Relaxed point defects in CaBi4O9 (Cmc21)

Each is one defect in a periodic cell, named by the atoms that it adds and removes. Nearby atoms may have rearranged, and its site needn't be the most stable one. Unless it was free, the lattice is the bulk crystal's, which may come from another functional.

Ca in place of one Bi atom (Bi31Ca9O72, charge -1), loosely relaxed in r2SCAN:
112
Lattice="0 0 -11.2837 0 -11.1941 -5.6418 -12.8814 2.7985 -5.6418" pbc="T T T"
O -11.434 -8.159 -21.148
Ca -12.876 -4.133 -19.841
O -8.752 -7.474 -19.534
Bi -10.731 -6.988 -19.549
O -12.867 -6.434 -19.343
O -6.441 -8.479 -18.552
O -11.435 -8.629 -18.328
O -11.458 -3.037 -18.321
O -10.609 -6.11 -17.599
Bi -5.196 -9.971 -17.326
Bi -7.68 -7.163 -17.332
Ca -12.874 -7.062 -17.02
O -4.12 -6.539 -16.721
Bi -10.743 -4.204 -16.73
O -8.756 -3.752 -16.741
O -12.876 0.846 -16.514
O -6.453 -5.52 -15.752
O -6.432 -8.308 -15.729
O -6.443 -2.735 -15.731
O -11.438 -8.169 -15.504
O -11.447 -2.567 -15.511
O -2.262 -7.888 -14.78
O -10.615 -5.087 -14.785
O -10.613 0.506 -14.78
Bi -5.195 -6.798 -14.516
Bi -7.692 -4.031 -14.507
Bi -5.21 -1.25 -14.505
Bi -7.681 1.547 -14.503
Ca -12.874 1.457 -14.194
O -4.12 -10.258 -13.891
Bi -2.141 -9.792 -13.907
O -8.749 -7.44 -13.92
Bi -10.732 -6.991 -13.908
O -4.128 -4.65 -13.915
Bi -2.146 -4.195 -13.908
O -8.758 -1.868 -13.929
Bi -10.736 -1.403 -13.911
O -12.874 -6.444 -13.698
O -6.421 -8.453 -12.907
O -6.462 -5.657 -12.936
O -6.449 -2.887 -12.942
O -6.427 -0.092 -12.904
O -11.429 -8.634 -12.687
O -1.441 -5.833 -12.687
O -11.443 -3.033 -12.686
O -2.257 -8.913 -11.961
O -10.61 -6.106 -11.962
O -2.266 -3.3 -11.963
O -10.625 -0.511 -11.966
Bi -5.203 -9.979 -11.7
Bi -7.653 -7.139 -11.665
Bi -5.251 -4.353 -11.637
Bi -7.659 -1.604 -11.643
Ca -12.869 -7.053 -11.379
Ca -0.003 -4.258 -11.38
Ca -12.88 -1.464 -11.38
Bi -2.14 -7.007 -11.086
O -4.119 -6.551 -11.083
Bi -10.712 -4.197 -11.086
O -8.744 -3.735 -11.091
Bi -2.13 -1.398 -11.087
O -4.103 -0.905 -11.084
Bi -10.733 1.39 -11.088
O -8.752 1.859 -11.075
O -0.001 -7.558 -10.871
O -12.864 -4.753 -10.869
O -12.88 0.841 -10.876
O -6.47 -5.586 -10.159
O -6.36 -2.685 -10.2
O -6.444 -8.344 -10.085
O -6.449 0.098 -10.084
O -1.441 -5.366 -9.865
O -11.444 -2.57 -9.865
O -1.424 0.236 -9.861
O -2.263 -7.893 -9.138
O -10.518 -5.079 -9.126
O -2.273 -2.29 -9.145
O -10.598 0.494 -9.145
Bi -5.235 -6.806 -8.887
Ca -7.703 -4.046 -8.878
Bi -5.235 -1.281 -8.895
Bi -7.67 1.587 -8.857
Ca 0.001 -6.938 -8.552
Ca -12.872 1.452 -8.555
Bi -2.136 -9.793 -8.264
O -4.14 -4.638 -8.289
Bi -2.147 -4.193 -8.27
Bi -10.735 -1.408 -8.263
O -4.117 -10.268 -8.243
O -8.78 -1.953 -8.217
O -0.004 -3.647 -8.059
O -6.5 -5.66 -7.298
O -6.424 -2.841 -7.263
O -6.465 -0.059 -7.283
O -1.445 -5.832 -7.047
O -1.431 -0.236 -7.045
O -2.256 -8.907 -6.316
O -2.276 -3.307 -6.326
O -10.621 -0.508 -6.321
Bi -5.246 -4.341 -6.09
Bi -7.691 -1.593 -6.076
Bi -2.139 -7.002 -5.443
Bi -2.138 -1.405 -5.445
O -4.121 -0.936 -5.432
Bi -10.733 1.392 -5.442
O -8.751 1.852 -5.42
O -6.435 0.069 -4.442
O -1.436 -5.365 -4.224
O -1.434 0.232 -4.223
O -2.265 -2.29 -3.501
O -0.001 -3.648 -2.416
O -1.423 -0.234 -1.404

Ca in place of one Bi atom (Bi31Ca9O72, charge -3), loosely relaxed in r2SCAN:
112
Lattice="0 0 -11.2837 0 -11.1941 -5.6418 -12.8814 2.7985 -5.6418" pbc="T T T"
O -11.48 -8.263 -21.234
Bi -7.704 -9.507 -20.156
Ca -12.819 -4.164 -19.844
Ca -10.638 -6.984 -19.625
O -8.516 -7.55 -19.537
O -6.307 -8.52 -18.541
O -11.43 -8.696 -18.291
O -11.427 -3.012 -18.315
Bi -7.737 -7.226 -17.504
O -10.596 -6.051 -17.544
Bi -5.145 -9.985 -17.321
Ca -12.787 -7.071 -17.121
Ca -12.877 -1.491 -17.024
O -4.125 -6.493 -16.758
Bi -10.714 -4.223 -16.718
O -8.744 -3.671 -16.67
O -6.388 -8.355 -15.748
O -6.416 -5.479 -15.732
O -6.433 -2.716 -15.741
O -11.417 -8.15 -15.509
O -11.442 -2.579 -15.505
O -2.468 -7.881 -14.83
O -10.575 0.467 -14.812
O -10.62 -5.047 -14.727
Bi -5.184 -6.838 -14.566
Bi -7.679 -4.031 -14.523
Bi -5.177 -1.214 -14.522
Ca -12.832 1.53 -14.22
Bi -2.15 -9.763 -13.914
O -8.737 -7.443 -13.9
Bi -10.731 -6.976 -13.912
O -4.112 -4.673 -13.903
Bi -2.128 -4.196 -13.91
O -8.751 -1.885 -13.892
Bi -10.735 -1.394 -13.908
O -0.161 -9.216 -13.737
O -12.877 -0.825 -13.704
O -6.419 -8.479 -12.926
O -6.426 -5.686 -12.916
O -6.423 -2.879 -12.937
O -6.382 -0.109 -12.896
O -11.422 -8.634 -12.742
O -1.434 -5.86 -12.706
O -11.456 -3.032 -12.681
O -2.432 -8.901 -11.951
O -10.613 -6.082 -11.979
O -2.312 -3.34 -11.966
O -10.591 -0.537 -11.961
Bi -5.175 -9.981 -11.695
Bi -7.671 -7.183 -11.71
Bi -5.187 -4.37 -11.711
Bi -7.668 -1.566 -11.715
Ca -12.859 -7.06 -11.345
Bi -2.134 -7.024 -11.091
O -4.104 -6.474 -11.054
Bi -10.714 -4.171 -11.077
O -8.715 -3.696 -11.141
Bi -2.12 -1.428 -11.092
O -4.116 -1.006 -11.093
Bi -10.737 1.388 -11.115
O -8.726 1.82 -11.092
O -0.036 -7.57 -10.872
O -0.04 -2.027 -10.905
O -6.372 -8.321 -10.133
O -6.444 -5.504 -10.112
O -6.438 -2.713 -10.102
O -6.421 0.064 -10.092
O -1.439 -5.365 -9.867
O -11.461 -2.472 -9.906
O -1.485 0.231 -9.893
O -10.57 -4.937 -9.214
O -10.599 0.518 -9.161
O -2.307 -7.881 -9.133
O -2.294 -2.288 -9.134
Bi -5.184 -6.791 -8.888
Bi -7.723 -4.016 -8.915
Bi -5.189 -1.249 -8.869
Bi -7.66 1.577 -8.906
Ca -0.005 -6.937 -8.557
Ca -12.866 1.467 -8.563
O -4.09 -10.291 -8.274
Bi -2.11 -9.791 -8.28
O -4.126 -4.643 -8.282
Bi -2.136 -4.181 -8.275
O -8.761 -1.859 -8.285
Bi -10.748 -1.385 -8.281
O -4.117 0.891 -8.259
O -0.005 -9.221 -8.032
O -6.445 -5.654 -7.295
O -6.456 -2.864 -7.28
O -6.432 -0.084 -7.296
O -1.453 -5.829 -7.059
O -1.441 -0.244 -7.053
O -2.307 -8.901 -6.346
O -2.285 -3.315 -6.327
O -10.603 -0.479 -6.339
Bi -5.216 -4.363 -6.056
Bi -7.661 -1.548 -6.025
Ca -0.017 -4.26 -5.755
Bi -2.103 -1.407 -5.452
Bi -10.745 1.421 -5.456
Bi -2.143 -7.007 -5.448
O -4.09 -0.937 -5.445
O -8.737 1.87 -5.44
O -0.043 -7.539 -5.234
O -0.016 -2.005 -5.18
O -6.406 0.039 -4.503
O -1.437 -5.361 -4.225
O -1.397 0.254 -4.248
O -2.294 -2.29 -3.499
O -0.009 -3.625 -2.388
O -1.429 -0.243 -1.413

Ca in place of one Bi atom (Bi31Ca9O72, charge +2, atomic moments summing to 0.9 μB), loosely relaxed in r2SCAN:
112
Lattice="0 0 -11.2837 0 -11.1941 -5.6418 -12.8814 2.7985 -5.6418" pbc="T T T"
O -11.43 -8.151 -21.143
O -8.777 -7.535 -19.52
Bi -10.745 -6.981 -19.545
O -6.443 -8.497 -18.601
O -11.447 -8.615 -18.306
O -11.451 -3.024 -18.311
O -10.6 -6.104 -17.596
Bi -5.187 -10.015 -17.37
Bi -7.776 -7.271 -17.394
Ca -12.856 -1.451 -16.984
O -4.136 -6.376 -16.696
Bi -10.754 -4.2 -16.726
O -8.759 -3.734 -16.744
O -12.871 0.843 -16.479
O -6.468 -5.542 -15.806
O -6.363 -2.811 -15.829
O -6.441 -8.368 -15.747
O -11.443 -8.167 -15.5
O -11.424 -2.564 -15.482
O -2.347 -7.872 -14.792
O -10.563 -5.092 -14.786
O -10.584 0.506 -14.769
Bi -5.266 -6.92 -14.562
Bi -7.742 -4.04 -14.64
Bi -5.12 -1.233 -14.588
Bi -7.684 1.485 -14.529
Ca -0.007 -6.898 -14.185
Ca -12.874 -4.11 -14.168
Ca -12.87 1.472 -14.162
Bi -2.134 -9.766 -13.903
O -8.775 -7.533 -13.896
Bi -10.744 -6.992 -13.905
O -8.724 -1.895 -13.881
Bi -10.721 -1.394 -13.885
Bi -2.149 -4.146 -13.827
O -0.003 -9.192 -13.677
O -4.172 -4.645 -13.582
O -6.56 -5.753 -12.991
O -6.404 -3.012 -12.996
O -6.441 -8.494 -12.948
O -6.418 -0.146 -12.941
O -11.444 -8.619 -12.665
O -1.431 -5.801 -12.661
O -11.431 -3.021 -12.668
O -2.373 -8.821 -11.975
O -10.608 -6.09 -11.965
O -2.296 -3.28 -11.889
O -10.581 -0.517 -11.941
Bi -5.196 -9.995 -11.711
Bi -7.782 -7.288 -11.71
Bi -5.431 -4.5 -11.737
Bi -7.599 -1.659 -11.725
Ca 0.001 -9.837 -11.355
Ca -12.871 -7.023 -11.37
Bi -2.143 -6.938 -11.066
Bi -10.706 -4.185 -11.072
O -8.734 -3.703 -11.078
Bi -2.097 -1.368 -11.063
Bi -10.741 1.39 -11.081
O -8.743 1.829 -11.091
O -4.116 -6.196 -11.008
O -4.054 -0.815 -11.027
O -0.016 -7.535 -10.844
O -6.05 -2.895 -10.396
O -6.507 -5.608 -10.228
O -6.455 -8.371 -10.113
O -6.436 -0.004 -10.11
O -1.435 -5.339 -9.818
O -11.449 -2.567 -9.836
O -1.398 0.258 -9.839
O -2.377 -7.865 -9.16
O -10.473 -5.08 -9.123
O -2.316 -2.264 -9.111
O -10.586 0.504 -9.136
Bi -5.293 -6.867 -8.888
Ca -7.726 -4.055 -8.922
Bi -5.078 -1.216 -8.926
Bi -7.678 1.49 -8.886
Ca -12.873 1.472 -8.537
Bi -2.142 -9.771 -8.264
Bi -10.722 -1.398 -8.252
O -4.109 0.874 -8.261
Bi -2.146 -4.162 -8.225
O -8.75 -1.949 -8.225
O -0.013 -9.21 -8.059
O -4.145 -4.695 -8.126
O -0.003 -3.627 -8.019
O -6.578 -5.698 -7.375
O -6.4 -2.887 -7.313
O -6.425 -0.092 -7.31
O -1.436 -5.806 -7.019
O -1.436 -0.191 -7.017
O -2.324 -8.857 -6.33
O -2.33 -3.296 -6.285
O -10.594 -0.508 -6.313
Bi -5.34 -4.426 -6.162
Bi -7.67 -1.579 -6.137
Ca 0.001 -4.268 -5.699
Bi -2.15 -6.963 -5.431
Bi -2.123 -1.394 -5.434
O -4.106 -0.9 -5.421
Bi -10.746 1.391 -5.434
O -8.743 1.804 -5.443
O 0 -7.519 -5.204
O -0.009 -1.964 -5.213
O -6.423 0.041 -4.475
O -1.503 -5.326 -4.167
O -1.44 0.244 -4.21
O -2.344 -2.279 -3.474
O -4.118 0.883 -2.61
O -0.009 -3.621 -2.38
O -1.426 -0.204 -1.388

Ca in place of one Bi atom (Bi31Ca9O72, charge +4, atomic moments summing to 0.9 μB), loosely relaxed in r2SCAN:
112
Lattice="0 0 -11.2837 0 -11.1941 -5.6418 -12.8814 2.7985 -5.6418" pbc="T T T"
O -11.429 -8.126 -21.133
O -8.768 -7.547 -19.542
Bi -10.734 -6.945 -19.548
O -12.846 -6.372 -19.333
O -6.417 -8.522 -18.637
O -11.445 -8.581 -18.3
O -11.468 -2.999 -18.294
O -10.526 -6.052 -17.616
Bi -5.165 -9.998 -17.477
Bi -7.718 -7.247 -17.426
Ca -12.851 -1.43 -16.951
O -4.158 -6.564 -16.727
Bi -10.744 -4.163 -16.723
O -8.74 -3.621 -16.744
O -12.863 -4.729 -16.463
O -6.45 -8.47 -15.769
O -6.488 -5.606 -15.801
O -6.437 -2.756 -15.84
O -11.478 -8.136 -15.482
O -11.345 -2.523 -15.435
O -2.316 -7.877 -14.775
O -10.492 -5.076 -14.803
Bi -7.693 -4.152 -14.679
Bi -5.146 -1.271 -14.696
O -10.537 0.532 -14.742
Bi -5.269 -6.986 -14.619
Bi -7.764 1.531 -14.589
Ca -0.035 -6.88 -14.171
Ca -12.852 -4.088 -14.149
Bi -2.169 -9.775 -13.901
O -8.804 -7.591 -13.91
Bi -10.761 -6.958 -13.901
Bi -2.15 -4.135 -13.813
Bi -10.706 -1.338 -13.811
O -12.877 -0.811 -13.655
O -4.16 -4.694 -13.606
O -8.678 -1.854 -13.587
O -6.317 -3.078 -13.057
O -6.497 -8.525 -12.958
O -6.574 -5.784 -13.016
O -6.462 -0.229 -12.905
O -11.451 -8.564 -12.638
O -1.419 -5.78 -12.643
O -11.421 -2.989 -12.643
O -2.343 -8.828 -11.971
O -10.478 -5.988 -11.979
O -2.339 -3.275 -11.874
O -10.615 -0.487 -11.873
Bi -5.24 -9.968 -11.772
Bi -5.364 -4.613 -11.781
Bi -7.4 -1.783 -11.777
Bi -7.778 -7.281 -11.705
Ca -0.005 -9.82 -11.367
Bi -2.108 -6.944 -11.066
Bi -10.78 1.43 -11.065
O -4.099 -6.254 -11.043
Bi -10.691 -4.108 -11.047
O -8.685 -3.34 -10.967
Bi -2.143 -1.358 -11.05
O -4.109 -0.797 -11.018
O -8.789 1.899 -11.044
O -12.85 -4.708 -10.828
O -0.006 -1.935 -10.823
O -5.99 -2.965 -10.47
O -6.495 -5.625 -10.258
O -6.834 -0.436 -10.18
O -6.473 -8.379 -10.139
O -1.392 -5.355 -9.818
O -11.459 -2.54 -9.8
O -1.415 0.262 -9.831
O -2.372 -7.865 -9.158
O -10.278 -5.046 -9.171
O -2.357 -2.256 -9.108
O -10.572 0.541 -9.101
Bi -5.261 -6.876 -8.894
Ca -7.718 -4.12 -8.862
Bi -5.157 -1.32 -8.939
Bi -7.838 1.564 -8.916
Ca 0 -1.301 -8.508
Bi -2.147 -9.762 -8.253
Bi -2.13 -4.168 -8.251
O -4.153 0.855 -8.261
O -4.106 -4.732 -8.248
Bi -10.741 -1.359 -8.214
O -8.775 -1.98 -8.093
O -0.001 -9.178 -8.023
O -6.514 -5.704 -7.392
O -6.33 -2.868 -7.405
O -6.462 -0.12 -7.346
O -1.435 -5.806 -7.003
O -1.444 -0.177 -7.01
O -2.344 -8.883 -6.319
O -2.328 -3.289 -6.31
O -10.574 -0.489 -6.276
Bi -5.169 -4.463 -6.205
Bi -7.573 -1.655 -6.191
Ca -0.001 -9.805 -5.701
Ca -0.035 -4.245 -5.679
Bi -2.147 -6.981 -5.426
Bi -2.135 -1.393 -5.437
O -4.133 -0.91 -5.437
Bi -10.78 1.411 -5.421
O -8.777 1.845 -5.417
O -0.035 -1.943 -5.182
O -6.52 -0.01 -4.562
O -1.532 -5.322 -4.159
O -1.471 0.258 -4.202
O -2.415 -2.281 -3.481
Ca -0.008 -1.296 -2.87
O -4.154 0.9 -2.576
O -0.019 -3.587 -2.358
O -1.451 -0.199 -1.378

Ca in place of one Bi atom (Bi31Ca9O72, charge -2, atomic moments summing to 0.9 μB), loosely relaxed in r2SCAN:
112
Lattice="0 0 -11.2837 0 -11.1941 -5.6418 -12.8814 2.7985 -5.6418" pbc="T T T"
O -11.479 -8.269 -21.229
Bi -7.561 -9.533 -20.201
Ca -12.822 -4.167 -19.843
Ca -10.665 -6.998 -19.613
O -8.565 -7.745 -19.506
O -6.281 -8.52 -18.568
O -11.454 -8.699 -18.278
O -11.429 -3.012 -18.312
O -10.576 -6.052 -17.543
Bi -7.693 -7.267 -17.442
Bi -5.124 -10.003 -17.332
Ca -12.796 -7.075 -17.108
Ca -12.878 -1.491 -17.019
O -4.128 -6.486 -16.763
Bi -10.721 -4.225 -16.716
O -8.75 -3.652 -16.672
O -6.401 -8.34 -15.771
O -6.443 -5.483 -15.756
O -6.435 -2.684 -15.753
O -11.417 -8.152 -15.501
O -11.445 -2.582 -15.5
O -2.457 -7.874 -14.825
O -10.551 0.464 -14.792
O -10.606 -5.05 -14.727
Bi -5.18 -6.81 -14.577
Bi -7.69 -4.004 -14.54
Bi -5.174 -1.236 -14.509
Ca -12.845 1.531 -14.214
O -4.121 -10.292 -13.905
Bi -2.146 -9.76 -13.918
O -8.727 -7.455 -13.9
Bi -10.724 -6.979 -13.909
O -4.122 -4.666 -13.908
Bi -2.132 -4.196 -13.909
O -8.759 -1.893 -13.882
Bi -10.744 -1.398 -13.901
O -0.155 -9.221 -13.73
O -6.398 -8.471 -12.952
O -6.429 -5.67 -12.924
O -6.419 -2.846 -12.94
O -6.448 -0.043 -12.949
O -11.387 -8.646 -12.73
O -1.434 -5.858 -12.707
O -11.463 -3.032 -12.677
O -2.448 -8.895 -11.959
O -10.594 -6.083 -11.98
O -2.322 -3.34 -11.967
O -10.585 -0.539 -11.953
Bi -5.137 -9.966 -11.768
Bi -7.647 -7.165 -11.742
Bi -5.182 -4.348 -11.719
Bi -7.702 -1.573 -11.72
Ca -12.851 -7.066 -11.341
Bi -2.131 -7.02 -11.093
O -4.096 -6.449 -11.059
Bi -10.72 -4.173 -11.078
O -8.723 -3.672 -11.147
Bi -2.116 -1.43 -11.094
O -4.119 -0.998 -11.108
Bi -10.746 1.386 -11.111
O -8.732 1.836 -11.063
O -0.036 -7.573 -10.872
O -0.037 -2.031 -10.893
O -6.326 -8.294 -10.148
O -6.439 -5.5 -10.122
O -6.449 -2.708 -10.111
O -6.419 0.066 -10.104
O -1.441 -5.365 -9.86
O -11.463 -2.481 -9.898
O -1.49 0.232 -9.891
O -10.545 -4.957 -9.221
O -10.587 0.513 -9.161
O -2.312 -7.888 -9.138
O -2.313 -2.286 -9.14
Bi -5.132 -6.749 -8.898
Bi -7.727 -4.016 -8.933
Bi -5.194 -1.261 -8.888
Bi -7.668 1.571 -8.921
Ca -0.008 -6.94 -8.553
Ca -12.858 1.474 -8.551
Bi -2.106 -9.792 -8.272
O -4.132 -4.627 -8.288
Bi -2.135 -4.173 -8.273
O -8.77 -1.869 -8.267
Bi -10.761 -1.384 -8.277
O 0 -3.615 -8.055
O 0 -9.227 -8.025
O -6.458 -5.678 -7.314
O -6.477 -2.881 -7.299
O -6.424 -0.098 -7.287
O -1.46 -5.824 -7.058
O -1.463 -0.243 -7.046
O -2.322 -8.9 -6.342
O -2.305 -3.307 -6.326
O -10.588 -0.48 -6.334
Bi -5.228 -4.369 -6.077
Bi -7.711 -1.573 -6.08
Ca -0.021 -4.26 -5.748
Bi -2.144 -7.005 -5.448
Bi -2.116 -1.405 -5.441
O -4.109 -0.918 -5.413
Bi -10.729 1.411 -5.433
O -8.7 1.84 -5.372
O -0.041 -7.542 -5.234
O -0.027 -2.007 -5.165
O -6.422 0.103 -4.446
O -1.442 -5.359 -4.224
O -1.404 0.252 -4.241
O -2.325 -2.287 -3.491
O -4.082 0.876 -2.599
O -0.014 -3.618 -2.385
O -1.416 -0.241 -1.404

Ca in place of one O atom (Bi32Ca9O71, charge +2), loosely relaxed in r2SCAN:
112
Lattice="0 0 -11.2837 0 -11.1941 -5.6418 -12.8814 2.7985 -5.6418" pbc="T T T"
O -11.424 -8.21 -21.151
Bi -10.669 -7.004 -19.579
O -12.859 -6.434 -19.308
O -5.987 -8.47 -18.768
O -11.513 -2.951 -18.399
O -11.461 -8.647 -18.215
O -8.569 -6.871 -18.1
Bi -6.6 -7 -17.485
O -4.306 -6.578 -16.852
Bi -10.689 -4.254 -16.875
O -8.749 -3.46 -16.674
Ca -9.082 -7.258 -15.969
O -6.534 -5.554 -15.881
O -6.403 -2.671 -15.818
O -6.68 -8.178 -15.697
O -11.293 -8.04 -15.548
O -11.457 -2.704 -15.543
O -10.266 -5.423 -14.908
O -2.341 -7.895 -14.825
O -10.619 0.469 -14.768
Bi -7.785 -3.854 -14.626
Bi -7.503 1.526 -14.559
Bi -5.167 -1.275 -14.538
Bi -5.244 -6.755 -14.397
Ca -0.052 -6.917 -14.242
Ca -12.864 1.473 -14.183
O -4.218 -4.623 -13.959
Bi -10.789 -1.454 -13.974
O -4.12 -10.29 -13.94
Bi -2.133 -9.79 -13.93
Bi -2.205 -4.186 -13.921
O -8.77 -1.846 -13.941
O -8.926 -7.697 -13.724
Bi -10.897 -6.992 -13.7
O -6.408 -8.464 -12.995
O -6.52 -5.653 -12.993
O -6.486 -2.79 -12.96
O -6.435 -0.033 -12.95
O -11.468 -3.121 -12.782
O -1.507 -5.847 -12.745
O -11.579 -8.656 -12.621
O -2.415 -8.973 -12
O -2.376 -3.323 -11.966
O -10.676 -0.619 -12.002
Bi -5.114 -9.96 -11.803
Bi -7.72 -7.211 -11.771
O -10.644 -6.092 -11.83
Bi -5.281 -4.253 -11.784
Bi -7.745 -1.5 -11.716
Bi -5.005 1.036 -11.713
Ca -0.102 -9.927 -11.364
Ca -0.031 -4.324 -11.404
O -4.145 -6.531 -11.283
Bi -2.156 -7.06 -11.163
Bi -10.794 -4.13 -11.07
O -8.798 -3.606 -11.099
Bi -2.1 -1.434 -11.108
O -4.115 -0.976 -11.141
Bi -10.839 1.258 -11.086
O -0.149 -7.62 -10.903
O -0.016 -2.026 -10.862
O -8.856 1.694 -10.924
O -6.393 -8.262 -10.161
O -6.499 -5.449 -10.222
O -6.466 -2.657 -10.163
O -6.411 0.073 -10.101
O -1.526 -5.386 -9.912
O -11.543 -2.478 -9.918
O -1.438 0.226 -9.868
O -2.475 -7.934 -9.191
Bi -5.052 -6.72 -9.204
O -10.597 -4.991 -9.188
O -2.274 -2.217 -9.153
O -10.714 0.535 -9.08
Bi -7.742 -3.952 -8.995
Bi -5.169 -1.26 -8.884
Bi -7.676 1.35 -8.821
Ca -0.113 -6.901 -8.625
O -4.154 -4.405 -8.374
Bi -2.16 -9.783 -8.268
Bi -2.146 -4.141 -8.349
O -8.788 -1.799 -8.304
Bi -10.813 -1.385 -8.285
O -0.043 -3.67 -8.093
O -0.072 -9.153 -8.006
O -6.203 -5.431 -7.45
O -6.432 -2.766 -7.336
O -6.409 -0.046 -7.335
O -1.578 -5.84 -7.107
O -1.453 -0.251 -7.039
O -2.371 -3.291 -6.378
O -2.373 -8.934 -6.318
O -10.611 -0.514 -6.321
Bi -5.055 -4.029 -6.197
Bi -7.753 -1.525 -6.088
Ca -0.11 -4.316 -5.791
Ca -0.052 -9.806 -5.639
Bi -2.254 -7.011 -5.49
Bi -2.172 -1.42 -5.455
O -4.171 -0.97 -5.495
Bi -10.752 1.362 -5.425
O -8.752 1.858 -5.37
O -0.092 -7.489 -5.264
O -0.081 -2.032 -5.183
O -6.412 0.12 -4.433
O -1.607 -5.35 -4.287
O -1.454 0.212 -4.2
O -2.414 -2.278 -3.514
Ca -0.076 -1.371 -2.891
O -4.087 0.763 -2.546
O -0.118 -3.622 -2.418
O -1.446 -0.21 -1.388

Ca in place of one O atom (Bi32Ca9O71, charge +4), loosely relaxed in r2SCAN:
112
Lattice="0 0 -11.2837 0 -11.1941 -5.6418 -12.8814 2.7985 -5.6418" pbc="T T T"
O -11.38 -8.192 -21.158
Bi -10.673 -7.003 -19.563
O -12.861 -6.459 -19.318
O -6.006 -8.465 -18.785
O -11.496 -3.066 -18.36
O -11.442 -8.658 -18.198
O -8.576 -6.837 -18.16
Bi -6.609 -6.984 -17.508
O -4.315 -6.582 -16.845
O -8.827 -3.603 -16.761
Bi -10.803 -4.041 -16.663
O -12.786 -4.853 -16.518
Ca -9.111 -7.275 -16.049
O -6.521 -5.546 -15.892
O -6.461 -2.707 -15.825
O -6.681 -8.175 -15.73
O -11.309 -8.056 -15.55
O -11.554 -2.562 -15.453
O -10.296 -5.422 -15.119
O -2.337 -7.902 -14.819
O -10.609 0.502 -14.739
Bi -7.744 -3.904 -14.558
Bi -5.181 -1.273 -14.564
Bi -7.525 1.522 -14.573
Bi -5.245 -6.77 -14.415
Ca -0.055 -6.955 -14.264
Ca -12.868 1.501 -14.184
O -4.124 -10.268 -13.903
Bi -2.135 -9.791 -13.92
O -4.217 -4.638 -13.943
Bi -2.214 -4.197 -13.919
O -8.793 -1.868 -13.937
Bi -10.783 -1.381 -13.881
O -8.924 -7.583 -13.794
Bi -10.919 -7.013 -13.738
O -6.424 -8.452 -13.007
O -6.535 -5.626 -13.02
O -6.502 -2.822 -12.97
O -6.438 -0.04 -12.973
O -11.461 -3.106 -12.778
O -1.454 -5.855 -12.725
O -11.558 -8.666 -12.626
O -2.286 -8.936 -11.958
O -2.336 -3.321 -11.967
O -10.623 -6.048 -11.925
O -10.669 -0.651 -11.905
Bi -5.143 -9.94 -11.794
Bi -7.726 -7.193 -11.776
Bi -5.27 -4.26 -11.775
Bi -7.745 -1.507 -11.714
Bi -5.021 1.043 -11.739
Ca -0.09 -9.959 -11.37
Ca -0.074 -4.246 -11.394
O -4.144 -6.541 -11.297
Bi -2.15 -7.021 -11.167
Bi -10.782 -4.12 -11.08
O -8.79 -3.595 -11.101
Bi -2.114 -1.414 -11.108
O -4.13 -0.98 -11.149
Bi -10.852 1.244 -11.053
O -0.007 -1.989 -10.861
O -8.866 1.682 -10.935
O -6.408 -8.273 -10.18
O -6.505 -5.472 -10.239
O -6.458 -2.663 -10.166
O -6.411 0.086 -10.095
O -1.497 -5.407 -9.907
O -11.551 -2.514 -9.863
O -1.448 0.238 -9.871
O -2.326 -7.926 -9.228
Bi -5.065 -6.731 -9.218
O -10.584 -5.046 -9.238
O -2.265 -2.217 -9.162
Bi -7.742 -3.964 -8.99
O -10.71 0.532 -9.049
Bi -5.168 -1.263 -8.899
Bi -7.685 1.367 -8.85
Ca -0.163 -6.898 -8.526
O -4.147 -4.411 -8.388
Bi -2.16 -9.809 -8.284
Bi -2.145 -4.129 -8.333
O -8.786 -1.805 -8.3
Bi -10.799 -1.397 -8.268
O -0.058 -9.163 -8.007
O -0.048 -3.633 -8.041
O -6.184 -5.428 -7.475
O -6.428 -2.763 -7.339
O -6.445 -0.047 -7.313
O -1.6 -5.815 -7.081
O -1.467 -0.25 -7.029
O -2.375 -8.924 -6.358
O -2.391 -3.292 -6.362
O -10.63 -0.568 -6.294
Bi -5.052 -4.035 -6.196
Bi -7.729 -1.5 -6.113
Ca -0.129 -4.324 -5.745
Ca -0.037 -9.806 -5.638
Bi -2.271 -7.019 -5.484
O -4.184 -0.971 -5.475
Bi -2.185 -1.425 -5.446
Bi -10.747 1.351 -5.427
O -8.747 1.823 -5.417
O -0.096 -7.479 -5.297
O -0.086 -2.037 -5.165
O -6.449 0.099 -4.465
O -1.612 -5.371 -4.262
O -1.44 0.191 -4.196
O -2.391 -2.288 -3.496
Ca -0.082 -1.401 -2.868
O -4.102 0.779 -2.595
O -0.083 -3.678 -2.402
O -1.441 -0.206 -1.388
